Relaxed structures from a DFT study of the reaction SiH2(g) → SiH2* (addition to dangling bonds; the Si atom bridges the two sites) at an atom of a step's edge and the lower terrace's nearest (bare C and bare Si) on otherwise H-covered 4H-SiC(0001) with bilayer steps

They can include metastable forms and reference structures, such as a clean host or a free molecule. Learned potentials proposed many of the starting structures, and made any amorphous part.

A slab (C80H64Si81), relaxed in r2SCAN+rVV10 with the first 96 atoms held:
225
Lattice="12.2996 0 0 0 21.3035 0 0 0 22.5" pbc="T T F"
H 0 1.775 6
H 3.075 1.775 6
H 6.15 1.775 6
H 9.225 1.775 6
H 1.537 4.438 6
H 4.612 4.438 6
H 7.687 4.438 6
H 10.762 4.438 6
H 0 7.101 6
H 3.075 7.101 6
H 6.15 7.101 6
H 9.225 7.101 6
H 1.537 9.764 6
H 4.612 9.764 6
H 7.687 9.764 6
H 10.762 9.764 6
H 0 12.427 6
H 3.075 12.427 6
H 6.15 12.427 6
H 9.225 12.427 6
H 1.537 15.09 6
H 4.612 15.09 6
H 7.687 15.09 6
H 10.762 15.09 6
H 0 17.753 6
H 3.075 17.753 6
H 6.15 17.753 6
H 9.225 17.753 6
H 1.537 20.416 6
H 4.612 20.416 6
H 7.687 20.416 6
H 10.762 20.416 6
C 0 1.775 7.08
C 3.075 1.775 7.08
C 6.15 1.775 7.08
C 9.225 1.775 7.08
C 1.537 4.438 7.08
C 4.612 4.438 7.08
C 7.687 4.438 7.08
C 10.762 4.438 7.08
C 0 7.101 7.08
C 3.075 7.101 7.08
C 6.15 7.101 7.08
C 9.225 7.101 7.08
C 1.537 9.764 7.08
C 4.612 9.764 7.08
C 7.687 9.764 7.08
C 10.762 9.764 7.08
C 0 12.427 7.08
C 3.075 12.427 7.08
C 6.15 12.427 7.08
C 9.225 12.427 7.08
C 1.537 15.09 7.08
C 4.612 15.09 7.08
C 7.687 15.09 7.08
C 10.762 15.09 7.08
C 0 17.753 7.08
C 3.075 17.753 7.08
C 6.15 17.753 7.08
C 9.225 17.753 7.08
C 1.537 20.416 7.08
C 4.612 20.416 7.08
C 7.687 20.416 7.08
C 10.762 20.416 7.08
Si 0 0 7.707
Si 3.075 0 7.707
Si 6.15 0 7.707
Si 9.225 0 7.707
Si 1.537 2.663 7.707
Si 4.612 2.663 7.707
Si 7.687 2.663 7.707
Si 10.762 2.663 7.707
Si 0 5.326 7.707
Si 3.075 5.326 7.707
Si 6.15 5.326 7.707
Si 9.225 5.326 7.707
Si 1.537 7.989 7.707
Si 4.612 7.989 7.707
Si 7.687 7.989 7.707
Si 10.762 7.989 7.707
Si 0 10.652 7.707
Si 3.075 10.652 7.707
Si 6.15 10.652 7.707
Si 9.225 10.652 7.707
Si 1.537 13.315 7.707
Si 4.612 13.315 7.707
Si 7.687 13.315 7.707
Si 10.762 13.315 7.707
Si 0 15.978 7.707
Si 3.075 15.978 7.707
Si 6.15 15.978 7.707
Si 9.225 15.978 7.707
Si 1.537 18.641 7.707
Si 4.612 18.641 7.707
Si 7.687 18.641 7.707
Si 10.762 18.641 7.707
C 3.073 0.01 9.547
C 6.148 0.011 9.547
C 9.222 0.01 9.547
C 12.298 0.009 9.547
C 1.533 2.652 9.578
C 4.609 2.657 9.579
C 7.682 2.658 9.58
C 10.757 2.652 9.578
C 3.068 5.3 9.6
C 6.143 5.31 9.606
C 9.217 5.302 9.602
C 12.291 5.295 9.599
C 1.524 7.959 9.595
C 4.603 7.97 9.601
C 7.678 7.975 9.603
C 10.752 7.969 9.602
C 3.059 10.621 9.581
C 6.14 10.643 9.598
C 9.217 10.648 9.607
C 12.287 10.643 9.604
C 4.634 13.315 9.597
C 7.712 13.328 9.576
C 10.779 13.32 9.595
C 0.011 15.988 9.601
C 3.082 15.991 9.601
C 6.155 15.994 9.601
C 9.232 15.997 9.601
C 1.579 13.296 9.655
C 1.54 18.677 9.65
C 4.614 18.679 9.65
C 7.688 18.679 9.65
C 10.765 18.678 9.651
Si 3.071 1.762 10.172
Si 6.145 1.763 10.173
Si 9.219 1.762 10.173
Si 12.295 1.76 10.172
Si 1.53 4.404 10.229
Si 4.606 4.41 10.232
Si 7.677 4.412 10.233
Si 10.752 4.403 10.229
Si 3.062 7.069 10.229
Si 6.136 7.084 10.241
Si 9.211 7.072 10.234
Si 12.284 7.062 10.23
Si 1.515 9.731 10.222
Si 4.589 9.746 10.225
Si 10.748 9.745 10.242
Si 7.674 9.752 10.238
Si 0.01 12.421 10.221
Si 6.188 12.432 10.174
Si 9.237 12.432 10.201
Si 1.551 15.095 10.23
Si 4.62 15.095 10.214
Si 7.695 15.101 10.21
Si 10.77 15.1 10.214
Si 0.004 17.769 10.245
Si 3.078 17.771 10.245
Si 6.151 17.773 10.245
Si 9.227 17.774 10.245
Si 3.15 12.364 10.29
Si 1.536 20.5 10.259
Si 4.611 20.501 10.259
Si 7.684 20.501 10.259
Si 10.76 20.5 10.26
H 6.277 12.466 11.649
H 12.275 12.438 11.713
H 9.227 12.473 11.692
H 1.549 15.125 11.722
H 4.613 15.086 11.706
H 7.692 15.08 11.7
H 10.768 15.092 11.705
H 0.002 17.732 11.736
H 3.078 17.734 11.737
H 6.151 17.735 11.737
H 9.226 17.737 11.737
C 3.068 1.599 12.049
C 6.141 1.602 12.049
C 9.212 1.601 12.049
C 12.291 1.597 12.048
C 1.524 4.303 12.117
C 4.599 4.317 12.12
C 7.663 4.325 12.122
C 10.743 4.3 12.117
C 3.049 7.012 12.114
C 9.196 7.009 12.122
C 12.268 6.983 12.115
C 6.105 7.069 12.133
C 1.472 9.615 12.089
C 10.724 9.639 12.117
C 7.648 9.676 12.116
C 4.508 9.796 12.112
Si 1.531 0.53 12.349
Si 4.606 0.531 12.349
Si 7.677 0.531 12.349
Si 10.752 0.533 12.349
H 1.407 10.624 12.509
H 7.692 10.701 12.511
H 10.744 10.653 12.541
Si 3.918 11.597 12.541
Si 3.064 3.378 12.72
Si 6.134 3.382 12.721
Si 9.203 3.381 12.721
Si 12.285 3.373 12.719
Si 1.514 6.096 12.731
Si 4.587 6.118 12.736
Si 7.647 6.13 12.739
Si 10.731 6.09 12.733
Si 3.027 8.795 12.731
Si 9.18 8.787 12.749
Si 12.253 8.753 12.737
Si 6.066 8.893 12.75
H 4.947 12.438 13.195
H 2.844 11.518 13.567
H 1.532 21.214 13.701
H 4.606 21.215 13.701
H 7.677 21.215 13.701
H 10.751 21.217 13.701
H 3.063 3.363 14.21
H 6.133 3.363 14.211
H 9.204 3.365 14.211
H 12.285 3.361 14.209
H 1.518 6.108 14.222
H 4.579 6.117 14.227
H 7.652 6.13 14.23
H 10.734 6.099 14.225
H 3.047 8.796 14.22
H 9.18 8.79 14.239
H 12.274 8.767 14.228
H 6.054 8.885 14.239
